Relaxed structures: P6/mmm LaGa2(10-12) on Fm-3m LiF(100)

2 cells of LaGa2(10-12) on 9 of LiF(100), with [10-1-1] along [011]; the film is strained by −1.8% and −2.8% in the plane and +2.0% along its normal. The learned potential PET-MAD placed the film on the substrate, for up to three pairs of terminations. DFT then relaxed up to 6 Å on each side of the interface, with the rest of the substrate held and the rest of the film rigid, and the same atoms of each slab alone.

The interface (81 F, 28 Ga, 14 La and 81 Li atoms), relaxed in r2SCAN+rVV10:
204
Lattice="8.4139 0 0 0 8.4139 0 0 0 44.8" pbc="T T F"
F 1.407 1.402 7.052
F 4.212 1.402 7.052
F 7.016 1.402 7.052
Li 0.002 2.803 7.135
Li 2.806 2.803 7.135
Li 5.611 2.803 7.135
F 1.407 4.207 7.052
F 4.212 4.207 7.052
F 7.016 4.207 7.052
Li 0.002 5.607 7.135
Li 2.806 5.607 7.135
Li 5.611 5.607 7.135
F 1.407 7.011 7.052
F 4.212 7.011 7.052
F 7.016 7.011 7.052
Li 0.002 8.412 7.135
Li 2.806 8.412 7.135
Li 5.611 8.412 7.135
F 0.003 -0.001 9.079
F 2.807 -0.001 9.079
F 5.612 -0.001 9.079
Li 1.407 1.404 9.068
Li 4.211 1.404 9.068
Li 7.016 1.404 9.068
F 0.003 2.804 9.079
F 2.807 2.804 9.079
F 5.612 2.804 9.079
Li 1.407 4.209 9.068
Li 4.211 4.209 9.068
Li 7.016 4.209 9.068
F 0.003 5.609 9.079
F 2.807 5.609 9.079
F 5.612 5.609 9.079
Li 1.407 7.013 9.068
Li 4.211 7.013 9.068
Li 7.016 7.013 9.068
Li 0 0 11.068
Li 2.805 0 11.068
Li 5.609 0 11.068
F 1.402 1.402 11.068
F 4.207 1.402 11.068
F 7.012 1.402 11.068
Li 0 2.805 11.068
Li 2.805 2.805 11.068
Li 5.609 2.805 11.068
F 1.402 4.207 11.068
F 4.207 4.207 11.068
F 7.012 4.207 11.068
Li 0 5.609 11.068
Li 2.805 5.609 11.068
Li 5.609 5.609 11.068
F 1.402 7.012 11.068
F 4.207 7.012 11.068
F 7.012 7.012 11.068
F 0 0 13.051
F 2.805 0 13.051
F 5.609 0 13.051
Li 1.402 1.402 13.051
Li 4.207 1.402 13.051
Li 7.012 1.402 13.051
F 0 2.805 13.051
F 2.805 2.805 13.051
F 5.609 2.805 13.051
Li 1.402 4.207 13.051
Li 4.207 4.207 13.051
Li 7.012 4.207 13.051
F 0 5.609 13.051
F 2.805 5.609 13.051
F 5.609 5.609 13.051
Li 1.402 7.012 13.051
Li 4.207 7.012 13.051
Li 7.012 7.012 13.051
Li 0 0 15.034
Li 2.805 0 15.034
Li 5.609 0 15.034
F 1.402 1.402 15.034
F 4.207 1.402 15.034
F 7.012 1.402 15.034
Li 0 2.805 15.034
Li 2.805 2.805 15.034
Li 5.609 2.805 15.034
F 1.402 4.207 15.034
F 4.207 4.207 15.034
F 7.012 4.207 15.034
Li 0 5.609 15.034
Li 2.805 5.609 15.034
Li 5.609 5.609 15.034
F 1.402 7.012 15.034
F 4.207 7.012 15.034
F 7.012 7.012 15.034
F 0 0 17.017
F 2.805 0 17.017
F 5.609 0 17.017
Li 1.402 1.402 17.017
Li 4.207 1.402 17.017
Li 7.012 1.402 17.017
F 0 2.805 17.017
F 2.805 2.805 17.017
F 5.609 2.805 17.017
Li 1.402 4.207 17.017
Li 4.207 4.207 17.017
Li 7.012 4.207 17.017
F 0 5.609 17.017
F 2.805 5.609 17.017
F 5.609 5.609 17.017
Li 1.402 7.012 17.017
Li 4.207 7.012 17.017
Li 7.012 7.012 17.017
Li 0 0 18.991
Li 2.817 0.003 19.015
Li 5.596 0.004 19.01
F 1.405 1.403 19.007
F 4.209 1.407 19.017
F 7.014 1.412 19.007
Li 0.009 2.805 19.001
Li 2.816 2.804 19.019
Li 5.601 2.805 19.011
F 1.405 4.205 19.007
F 4.209 4.202 19.017
F 7.014 4.196 19.007
Li -0.001 5.609 18.991
Li 2.816 5.606 19.016
Li 5.596 5.605 19.01
F 1.409 7.011 19.005
F 4.202 7.011 19.015
F 7.006 7.011 18.993
F 8.409 0.008 20.944
F 8.409 5.6 20.944
F 2.785 0.002 21.028
F 5.625 0.013 20.977
Li 1.46 1.416 20.991
Li 6.973 1.394 20.965
F 0.018 2.804 21.026
F 2.785 2.804 21.001
F 5.655 2.804 21.042
Li 1.46 4.192 20.991
Li 6.973 4.214 20.97
F 2.785 5.607 21.029
F 5.624 5.596 20.979
Li 1.444 7.011 20.965
Li 4.239 7.012 21.047
Li 6.912 7.012 20.965
Li 4.209 1.41 21.059
Li 4.207 4.199 21.059
Li 8.334 5.685 22.73
Li 8.335 8.336 22.73
Li 8.401 2.804 22.877
F 4.224 1.41 22.969
F 4.223 4.198 22.969
F 1.297 7.011 23.019
F 4.224 7.012 22.959
F 7.017 7.011 23.02
F 7.12 1.367 23.145
Li 5.604 2.804 23.076
F 7.116 4.238 23.135
Li 2.886 5.647 23.063
Li 2.886 8.379 23.061
F 1.342 1.343 23.163
F 1.34 4.266 23.165
Li 5.559 0.008 23.294
Li 5.559 5.601 23.284
Li 2.936 2.804 23.426
La 0.55 0.733 25.56
La 0.555 4.874 25.562
Ga 4.008 0.696 26.156
Ga 4.007 4.911 26.156
Ga 2.742 2.803 26.502
Ga 2.736 7.011 26.473
La 5.867 2.804 27.417
La 5.864 7.01 27.419
Ga 0.615 7.011 27.829
Ga 0.618 2.803 27.855
Ga 8.066 0.695 28.683
Ga 8.066 4.912 28.684
La 2.782 0.701 29.265
La 2.782 4.906 29.265
Ga 5.955 0.699 29.906
Ga 5.955 4.907 29.907
Ga 4.918 2.803 30.556
Ga 4.92 7.01 30.562
La 8.126 2.803 31.252
La 8.126 7.01 31.252
Ga 2.889 2.804 31.901
Ga 2.889 7.012 31.901
Ga 1.855 0.7 32.552
Ga 1.855 4.907 32.552
La 5.072 0.699 33.132
La 5.072 4.906 33.132
Ga 8.148 0.696 33.812
Ga 8.148 4.903 33.812
Ga 7.236 2.799 34.703
Ga 7.236 7.006 34.703
La 1.945 2.8 34.992
La 1.945 7.007 34.992
Ga 4.965 2.795 35.6
Ga 4.965 7.002 35.6
Ga 3.893 0.692 36.25
Ga 3.893 4.899 36.25
La 6.988 0.692 37.085
La 6.988 4.899 37.085
Ga 1.655 0.689 37.296
Ga 1.655 4.896 37.296
Ga 0.502 2.793 37.847
Ga 0.502 7 37.847

The strained slab of P6/mmm LaGa2(10-12) alone (28 Ga and 14 La atoms), relaxed in r2SCAN+rVV10:
42
Lattice="8.4139 0 0 0 8.4139 0 0 0 25.6" pbc="T T F"
La 0.368 0.695 6.656
La 0.367 4.901 6.656
Ga 3.769 0.694 7.204
Ga 3.77 4.9 7.204
Ga 2.484 2.797 7.446
Ga 2.484 7.004 7.446
La 5.66 2.797 8.389
La 5.66 7.004 8.388
Ga 0.472 2.797 8.969
Ga 0.472 7.004 8.969
Ga 7.802 0.693 9.623
Ga 7.802 4.9 9.623
La 2.555 0.694 10.319
La 2.554 4.901 10.318
Ga 5.734 0.693 10.906
Ga 5.734 4.9 10.906
Ga 4.708 2.796 11.557
Ga 4.708 7.004 11.557
La 7.91 2.797 12.249
La 7.91 7.004 12.249
Ga 2.673 2.799 12.898
Ga 2.673 7.006 12.898
Ga 1.639 0.695 13.55
Ga 1.639 4.902 13.55
La 4.855 0.694 14.129
La 4.855 4.901 14.129
Ga 7.931 0.691 14.809
Ga 7.931 4.897 14.809
Ga 7.019 2.794 15.701
Ga 7.019 7.001 15.701
La 1.728 2.794 15.99
La 1.728 7.001 15.99
Ga 4.748 2.79 16.598
Ga 4.748 6.997 16.598
Ga 3.676 0.687 17.247
Ga 3.676 4.894 17.247
La 6.772 0.687 18.083
La 6.772 4.894 18.083
Ga 1.438 0.684 18.294
Ga 1.438 4.891 18.294
Ga 0.285 2.787 18.845
Ga 0.285 6.994 18.845

The interface (81 F, 28 Ga, 14 La and 81 Li atoms), relaxed in r2SCAN+rVV10:
204
Lattice="8.4139 0 0 0 8.4139 0 0 0 44.8" pbc="T T F"
F 1.407 1.402 7.153
F 4.212 1.402 7.153
F 7.016 1.402 7.153
Li 0.002 2.803 7.235
Li 2.806 2.803 7.235
Li 5.611 2.803 7.235
F 1.407 4.207 7.153
F 4.212 4.207 7.153
F 7.016 4.207 7.153
Li 0.002 5.607 7.235
Li 2.806 5.607 7.235
Li 5.611 5.607 7.235
F 1.407 7.011 7.153
F 4.212 7.011 7.153
F 7.016 7.011 7.153
Li 0.002 8.412 7.235
Li 2.806 8.412 7.235
Li 5.611 8.412 7.235
F 0.003 -0.001 9.18
F 2.807 -0.001 9.18
F 5.612 -0.001 9.18
Li 1.407 1.404 9.169
Li 4.211 1.404 9.169
Li 7.016 1.404 9.169
F 0.003 2.804 9.18
F 2.807 2.804 9.18
F 5.612 2.804 9.18
Li 1.407 4.209 9.169
Li 4.211 4.209 9.169
Li 7.016 4.209 9.169
F 0.003 5.609 9.18
F 2.807 5.609 9.18
F 5.612 5.609 9.18
Li 1.407 7.013 9.169
Li 4.211 7.013 9.169
Li 7.016 7.013 9.169
Li 0 0 11.169
Li 2.805 0 11.169
Li 5.609 0 11.169
F 1.402 1.402 11.169
F 4.207 1.402 11.169
F 7.012 1.402 11.169
Li 0 2.805 11.169
Li 2.805 2.805 11.169
Li 5.609 2.805 11.169
F 1.402 4.207 11.169
F 4.207 4.207 11.169
F 7.012 4.207 11.169
Li 0 5.609 11.169
Li 2.805 5.609 11.169
Li 5.609 5.609 11.169
F 1.402 7.012 11.169
F 4.207 7.012 11.169
F 7.012 7.012 11.169
F 0 0 13.152
F 2.805 0 13.152
F 5.609 0 13.152
Li 1.402 1.402 13.152
Li 4.207 1.402 13.152
Li 7.012 1.402 13.152
F 0 2.805 13.152
F 2.805 2.805 13.152
F 5.609 2.805 13.152
Li 1.402 4.207 13.152
Li 4.207 4.207 13.152
Li 7.012 4.207 13.152
F 0 5.609 13.152
F 2.805 5.609 13.152
F 5.609 5.609 13.152
Li 1.402 7.012 13.152
Li 4.207 7.012 13.152
Li 7.012 7.012 13.152
Li 0 0 15.135
Li 2.805 0 15.135
Li 5.609 0 15.135
F 1.402 1.402 15.135
F 4.207 1.402 15.135
F 7.012 1.402 15.135
Li 0 2.805 15.135
Li 2.805 2.805 15.135
Li 5.609 2.805 15.135
F 1.402 4.207 15.135
F 4.207 4.207 15.135
F 7.012 4.207 15.135
Li 0 5.609 15.135
Li 2.805 5.609 15.135
Li 5.609 5.609 15.135
F 1.402 7.012 15.135
F 4.207 7.012 15.135
F 7.012 7.012 15.135
F 0 0 17.118
F 2.805 0 17.118
F 5.609 0 17.118
Li 1.402 1.402 17.118
Li 4.207 1.402 17.118
Li 7.012 1.402 17.118
F 0 2.805 17.118
F 2.805 2.805 17.118
F 5.609 2.805 17.118
Li 1.402 4.207 17.118
Li 4.207 4.207 17.118
Li 7.012 4.207 17.118
F 0 5.609 17.118
F 2.805 5.609 17.118
F 5.609 5.609 17.118
Li 1.402 7.012 17.118
Li 4.207 7.012 17.118
Li 7.012 7.012 17.118
Li 2.793 0.006 19.112
F 1.382 1.402 19.109
F 4.215 1.402 19.111
F 7.011 1.402 19.096
Li 0.002 2.809 19.104
Li 2.793 2.798 19.112
Li 5.605 2.809 19.105
F 1.387 4.2 19.105
F 4.209 4.201 19.103
F 7.013 4.199 19.113
Li 2.791 5.609 19.107
Li 5.612 5.609 19.105
Li 8.411 5.609 19.113
F 1.386 7.017 19.105
F 4.209 7.017 19.102
F 7.012 7.018 19.113
Li 0.002 8.409 19.103
Li 5.605 8.409 19.105
Li 7.004 1.402 21.011
F 2.78 5.609 21.048
F 2.784 0.007 21.067
F 5.649 0.013 21.127
F 8.368 0.017 21.149
Li 1.39 1.402 21.134
Li 4.2 1.403 21.112
F 2.784 2.797 21.068
F 5.651 2.791 21.13
Li 1.403 4.202 21.117
Li 4.176 4.198 21.07
Li 7.014 4.201 21.114
F 5.629 5.608 21.067
F 8.395 5.607 21.104
Li 1.403 7.016 21.116
Li 4.174 7.02 21.068
Li 7.016 7.015 21.113
F 8.367 2.787 21.153
Li 5.534 5.612 22.949
F 4.216 1.401 23.013
F 4.182 4.224 22.964
F 4.179 6.996 22.961
Li 2.794 0.003 23.092
F 1.373 1.402 23.086
Li 2.796 2.802 23.091
Li 5.531 2.869 23.144
F 1.398 4.207 23.07
Li 0.055 5.609 23.066
Li 2.793 5.609 23.088
F 1.398 7.01 23.07
Li 5.531 8.349 23.131
Li 0.059 2.843 23.179
F 7.009 4.252 23.244
F 7.01 6.966 23.223
Li 0.056 8.374 23.175
F 6.986 1.393 23.694
Ga 4.402 3.47 25.907
Ga 4.4 7.677 25.896
La 6.439 1.368 26.15
Ga 3.181 1.367 26.238
La 6.418 5.573 26.205
Ga 3.211 5.574 26.285
Ga 0.961 1.366 27.245
Ga 0.965 5.573 27.228
Ga 8.306 3.471 27.96
Ga 8.307 7.675 27.959
La 2.906 3.462 28.616
La 2.908 7.685 28.615
Ga 6.028 3.467 28.828
Ga 6.03 7.681 28.831
Ga 5.205 1.367 29.885
Ga 5.197 5.574 29.862
La 8.244 5.572 30.348
La 8.248 1.366 30.357
Ga 3.044 1.368 31.068
Ga 3.044 5.575 31.068
Ga 2.01 3.471 31.72
Ga 2.01 7.678 31.72
La 5.19 3.47 32.368
La 5.19 7.677 32.368
Ga 8.352 3.466 32.997
Ga 8.352 7.673 32.997
Ga 7.341 1.363 33.679
Ga 7.341 5.57 33.679
La 2.099 1.362 34.211
La 2.099 5.569 34.211
Ga 5.253 1.361 34.947
Ga 5.253 5.568 34.947
Ga 4.181 3.465 35.629
Ga 4.181 7.672 35.629
La 7.38 3.465 36.179
La 7.38 7.672 36.179
Ga 2.121 3.463 37.087
Ga 2.121 7.67 37.087
Ga 0.83 1.36 37.297
Ga 0.83 5.566 37.297
La 4.199 1.362 37.859
La 4.199 5.569 37.859

The strained slab of P6/mmm LaGa2(10-12) alone (28 Ga and 14 La atoms), relaxed in r2SCAN+rVV10:
42
Lattice="8.4139 0 0 0 8.4139 0 0 0 25.6" pbc="T T F"
Ga 4.09 3.457 6.568
Ga 4.09 7.664 6.568
Ga 2.93 1.353 7.156
Ga 2.93 5.56 7.155
La 6.025 1.353 7.428
La 6.025 5.561 7.428
Ga 0.71 1.354 8.252
Ga 0.71 5.561 8.252
Ga 8.057 3.457 8.931
Ga 8.057 7.664 8.931
La 2.724 3.458 9.514
La 2.724 7.664 9.514
Ga 5.878 3.457 10.003
Ga 5.878 7.664 10.003
Ga 4.934 1.354 10.824
Ga 4.935 5.561 10.824
La 8.04 1.354 11.394
La 8.04 5.561 11.395
Ga 2.824 1.356 12.059
Ga 2.824 5.563 12.059
Ga 1.79 3.459 12.71
Ga 1.79 7.666 12.71
La 4.969 3.458 13.358
La 4.969 7.665 13.358
Ga 8.132 3.454 13.988
Ga 8.132 7.662 13.988
Ga 7.121 1.351 14.669
Ga 7.121 5.558 14.669
La 1.879 1.35 15.201
La 1.879 5.557 15.201
Ga 5.033 1.349 15.938
Ga 5.033 5.556 15.938
Ga 3.961 3.453 16.62
Ga 3.961 7.66 16.62
La 7.16 3.454 17.169
La 7.16 7.66 17.169
Ga 1.9 3.451 18.078
Ga 1.9 7.658 18.078
Ga 0.61 1.348 18.287
Ga 0.61 5.555 18.287
La 3.979 1.35 18.849
La 3.979 5.557 18.849
